Relaxed structures: P-62m TaN(11-20) on Pm-3m KZnF3(100)

2 cells of TaN(11-20) on 3 of KZnF3(100), with [0001] along [011]; the film is strained by −1.8% and −4.9% in the plane and +3.0% along its normal. The learned potential PET-MAD placed the film on the substrate, for up to three pairs of terminations. DFT then relaxed up to 6 Å on each side of the interface, with the rest of the substrate held and the rest of the film rigid, and the same atoms of each slab alone.

The interface (45 F, 15 K, 30 N, 30 Ta and 15 Zn atoms), relaxed in r2SCAN+rVV10:
135
Lattice="4.0344 4.0344 0 -8.0688 4.0344 0 0 0 46.08" pbc="T T F"
F -2.022 2.016 7.073
F 2.012 2.016 7.073
F -2.022 6.05 7.073
K -4.037 4.032 7.241
K -0.003 4.032 7.241
K 4.032 4.032 7.241
Zn -2.021 2.017 9.066
F -0.003 2.014 9.109
Zn 2.013 2.017 9.066
F -6.055 4.034 9.109
F -2.021 4.034 9.109
F 2.014 4.034 9.109
F -4.037 6.049 9.109
F -0.003 6.049 9.109
Zn -2.021 6.051 9.066
F -2.018 2.016 11.095
F 2.016 2.016 11.095
K -4.036 4.03 11.131
K -0.002 4.03 11.131
F -2.018 6.05 11.095
K -4.036 8.065 11.131
F -4.034 2.017 13.111
Zn -2.017 2.017 13.111
F 0 2.017 13.111
Zn 2.017 2.017 13.111
F -6.052 4.034 13.111
F -2.017 4.034 13.111
F 2.017 4.034 13.111
F -4.034 6.052 13.111
Zn -2.017 6.052 13.111
K 0 0 15.128
F -2.017 2.017 15.128
F 2.017 2.017 15.128
K -4.034 4.034 15.128
K 0 4.034 15.128
F -2.017 6.052 15.128
F -4.034 2.017 17.145
Zn -2.017 2.017 17.145
F 0 2.017 17.145
Zn 2.017 2.017 17.145
F -6.052 4.034 17.145
F -2.017 4.034 17.145
F 2.017 4.034 17.145
F -4.034 6.052 17.145
Zn -2.017 6.052 17.145
K 0 0 19.163
F -2.017 2.017 19.163
F 2.017 2.017 19.163
K -4.034 4.034 19.163
K 0 4.034 19.163
F -2.017 6.052 19.163
F 2.012 4.03 21.114
F -4.036 6.045 21.114
Zn -2.014 2.006 21.173
F 0.018 2.014 21.194
F -6.052 4.049 21.196
F -2.01 4.021 21.202
Zn -6.04 6.061 21.18
Zn -2.027 6.053 21.173
F -0.012 6.057 21.204
F -1.962 1.845 23.172
K -8.054 4.046 23.183
K -4.056 4.04 23.161
K 0.01 4.006 23.161
F -2.188 6.099 23.17
F -5.92 6.18 23.228
F -2.059 4.073 24.906
F 0.047 6.003 24.901
F 0.005 1.976 25.042
F -6.084 4.035 25.035
Zn -2.018 2.107 25.145
Zn -1.919 6.046 25.143
Zn -6.106 5.992 25.221
F 2.096 3.953 25.608
F -4.109 6.124 25.611
N -1.893 1.924 27.141
N -2.101 6.172 27.138
N 0.056 3.864 27.179
N -4.198 4.083 27.177
N -6.09 6.006 27.454
N -8.064 4.032 27.553
Ta -3.995 5.977 27.849
Ta 1.949 4.065 27.855
Ta -0.04 2.021 28.048
Ta -6.041 3.987 28.049
Ta -3.052 3.016 28.221
Ta -1.012 5.012 28.221
N -1.195 1.145 29.688
N 0.857 3.168 29.688
N -4.894 4.878 29.689
N -2.884 6.863 29.687
N -3.042 3.006 30.261
N -1.02 5.018 30.26
Ta -5.078 3.019 30.778
Ta -1.001 2.987 30.779
Ta -3.068 5.047 30.762
Ta 1.026 4.997 30.762
Ta -6.072 6.022 30.814
Ta -4.039 8.055 30.805
N -1.867 1.845 32.362
N 0.15 3.862 32.362
N -4.21 4.163 32.363
N -2.193 6.18 32.363
N -6.065 6.029 32.875
N -4.047 8.046 32.875
Ta -0.028 2.011 33.445
Ta -6.048 3.996 33.444
Ta 1.989 4.028 33.445
Ta -4.031 6.013 33.444
Ta -3.038 3.005 33.504
Ta -1.02 5.022 33.504
N -1.134 1.098 35.089
N 0.883 3.115 35.089
N -4.945 4.911 35.089
N -2.928 6.928 35.089
N -3.04 3.004 35.508
N -1.023 5.021 35.508
Ta -5.069 3.017 36.067
Ta -1.009 2.991 36.068
Ta -3.052 5.034 36.067
Ta 1.008 5.008 36.068
Ta -6.066 6.032 36.323
Ta -4.048 8.049 36.323
N -1.962 1.926 37.681
N 0.055 3.943 37.681
N -4.12 4.082 37.682
N -2.103 6.099 37.682
N -6.065 6.03 38.645
N -4.048 8.047 38.645
Ta -0.075 2.054 38.693
Ta -6.009 3.955 38.691
Ta 1.943 4.071 38.693
Ta -3.992 5.973 38.691
Ta -3.039 3.005 38.983
Ta -1.022 5.022 38.983

The strained slab of P-62m TaN(11-20) alone (30 N and 30 Ta atoms), relaxed in r2SCAN+rVV10:
60
Lattice="4.0344 4.0344 0 -8.0688 4.0344 0 0 0 25.6" pbc="T T F"
N -1.878 1.84 6.901
N 0.139 3.857 6.901
N -4.191 4.152 6.896
N -2.174 6.169 6.896
N -6.06 6.021 7.3
N -4.043 8.039 7.3
Ta -0.044 2.023 7.783
Ta -6.024 3.967 7.78
Ta 1.974 4.04 7.783
Ta -4.007 5.984 7.78
Ta -3.035 2.997 7.898
Ta -1.018 5.014 7.898
N -1.178 1.143 9.472
N 0.839 3.16 9.472
N -4.886 4.844 9.47
N -2.869 6.861 9.469
N -3.033 2.994 9.965
N -1.015 5.011 9.965
Ta -5.067 3.006 10.526
Ta -0.999 2.982 10.527
Ta -3.049 5.023 10.526
Ta 1.018 4.999 10.527
Ta -6.058 6.019 10.575
Ta -4.041 8.036 10.575
N -1.862 1.836 12.119
N 0.155 3.853 12.119
N -4.205 4.153 12.12
N -2.188 6.17 12.12
N -6.059 6.019 12.632
N -4.042 8.036 12.632
Ta -0.023 2.002 13.201
Ta -6.043 3.986 13.201
Ta 1.994 4.019 13.201
Ta -4.026 6.004 13.201
Ta -3.033 2.995 13.261
Ta -1.015 5.013 13.261
N -1.129 1.088 14.845
N 0.888 3.106 14.845
N -4.94 4.901 14.846
N -2.923 6.918 14.846
N -3.035 2.994 15.265
N -1.017 5.012 15.265
Ta -5.064 3.008 15.824
Ta -1.004 2.982 15.825
Ta -3.047 5.025 15.824
Ta 1.013 4.999 15.825
Ta -6.06 6.022 16.079
Ta -4.043 8.039 16.079
N -1.957 1.916 17.438
N 0.061 3.934 17.438
N -4.115 4.072 17.438
N -2.098 6.09 17.438
Ta -6.004 3.946 18.447
N -6.06 6.02 18.402
Ta -3.987 5.963 18.447
N -4.043 8.038 18.402
Ta -0.069 2.044 18.45
Ta 1.948 4.061 18.45
Ta -3.034 2.995 18.74
Ta -1.017 5.013 18.74

The interface (45 F, 15 K, 30 N, 30 Ta and 15 Zn atoms), relaxed in r2SCAN+rVV10:
135
Lattice="4.0344 4.0344 0 -8.0688 4.0344 0 0 0 46.08" pbc="T T F"
F -4.041 2.02 6.861
Zn -2.025 2.018 6.927
F -0.006 2.02 6.861
Zn 2.01 2.018 6.927
F -6.061 4.033 6.859
F -2.027 4.033 6.859
F 2.008 4.033 6.859
F -4.041 6.055 6.861
Zn -2.025 6.052 6.927
K -4.039 4.034 8.846
K -0.005 4.034 8.846
K 4.029 4.034 8.846
F -2.021 2.017 8.914
F 2.013 2.017 8.914
F -2.021 6.051 8.914
Zn -2.021 2.019 10.928
F -0.004 2.017 10.924
Zn 2.013 2.019 10.928
F -6.056 4.036 10.925
F -2.022 4.036 10.925
F 2.013 4.036 10.925
F -4.038 6.051 10.924
Zn -2.021 6.053 10.928
F -0.004 6.051 10.924
K 0 0 12.939
F -2.017 2.017 12.939
F 2.017 2.017 12.939
K -4.034 4.034 12.939
K 0 4.034 12.939
F -2.017 6.052 12.939
F -4.034 2.017 14.956
Zn -2.017 2.017 14.956
F 0 2.017 14.956
Zn 2.017 2.017 14.956
F -6.052 4.034 14.956
F -2.017 4.034 14.956
F 2.017 4.034 14.956
F -4.034 6.052 14.956
Zn -2.017 6.052 14.956
K 0 0 16.973
F -2.017 2.017 16.973
F 2.017 2.017 16.973
K -4.034 4.034 16.973
K 0 4.034 16.973
F -2.017 6.052 16.973
F -4.034 2.017 18.99
Zn -2.017 2.017 18.99
F 0 2.017 18.99
Zn 2.017 2.017 18.99
F -6.052 4.034 18.99
F -2.017 4.034 18.99
F 2.017 4.034 18.99
F -4.034 6.052 18.99
Zn -2.017 6.052 18.99
K -0.001 0.003 20.98
F -2.018 2.021 21.007
F 2.017 2.02 21.013
K -4.031 4.034 20.969
K -0.005 4.042 20.97
F -2.018 6.055 21.007
F -4.036 2.024 22.972
F -0.017 2.019 22.99
Zn 2.015 2.024 23.025
F -6.057 4.025 22.992
F -2.019 4.042 22.972
F 2.02 4.057 22.991
F -4.02 6.062 22.992
Zn -2.027 2.032 23.052
Zn -2.01 6.05 23.053
K 0.026 4.015 24.797
K -4.062 4.067 24.797
K 0 0.006 24.858
F 2.012 2.029 24.98
F -2.096 2.106 25.073
F -1.944 5.988 25.078
N -0.134 2.21 27.319
N -5.904 3.945 27.308
N 1.845 4.189 27.319
N -3.925 5.926 27.308
N -4.046 2.052 27.707
N -2.031 4.067 27.707
Ta -1.99 2.01 28.129
Ta -2.071 6.127 28.119
Ta 0.016 4.038 28.238
Ta -4.079 4.101 28.232
Ta 1.003 1.045 28.328
Ta 3.011 3.053 28.329
N -0.871 2.893 29.883
N -5.229 3.223 29.877
N 1.16 4.924 29.884
N -3.198 5.254 29.877
N 0.99 1.046 30.39
N 3.01 3.066 30.39
Ta -1.044 1.062 30.939
Ta 0.975 3.077 30.943
Ta -5.042 5.068 30.94
Ta -3.023 7.084 30.937
Ta -4.053 2.057 30.987
Ta -2.035 4.075 30.987
N -0.178 2.204 32.534
N -5.904 3.921 32.533
N 1.839 4.222 32.534
N -3.887 5.939 32.533
N -4.05 2.053 33.046
N -2.033 4.071 33.046
Ta -2.016 2.038 33.615
Ta -4.065 4.087 33.615
Ta 0.001 4.055 33.615
Ta -2.048 6.104 33.615
Ta 0.994 1.047 33.675
Ta 3.012 3.064 33.675
N -0.913 2.953 35.26
N -5.171 3.174 35.259
N 1.104 4.97 35.26
N -3.154 5.191 35.259
N 0.992 1.046 35.679
N 3.009 3.063 35.679
Ta -1.037 1.059 36.237
Ta 0.98 3.076 36.237
Ta -5.046 5.067 36.239
Ta -3.028 7.085 36.239
Ta -4.051 2.056 36.493
Ta -2.033 4.073 36.493
N -0.088 2.124 37.852
N -5.998 4.002 37.852
N 1.929 4.141 37.852
N -3.981 6.019 37.852
N -4.051 2.055 38.816
N -2.033 4.072 38.816
Ta -1.977 1.997 38.861
Ta 0.04 4.014 38.861
Ta -4.111 4.13 38.864
Ta -2.094 6.147 38.864
Ta 0.993 1.047 39.154
Ta 3.01 3.064 39.154
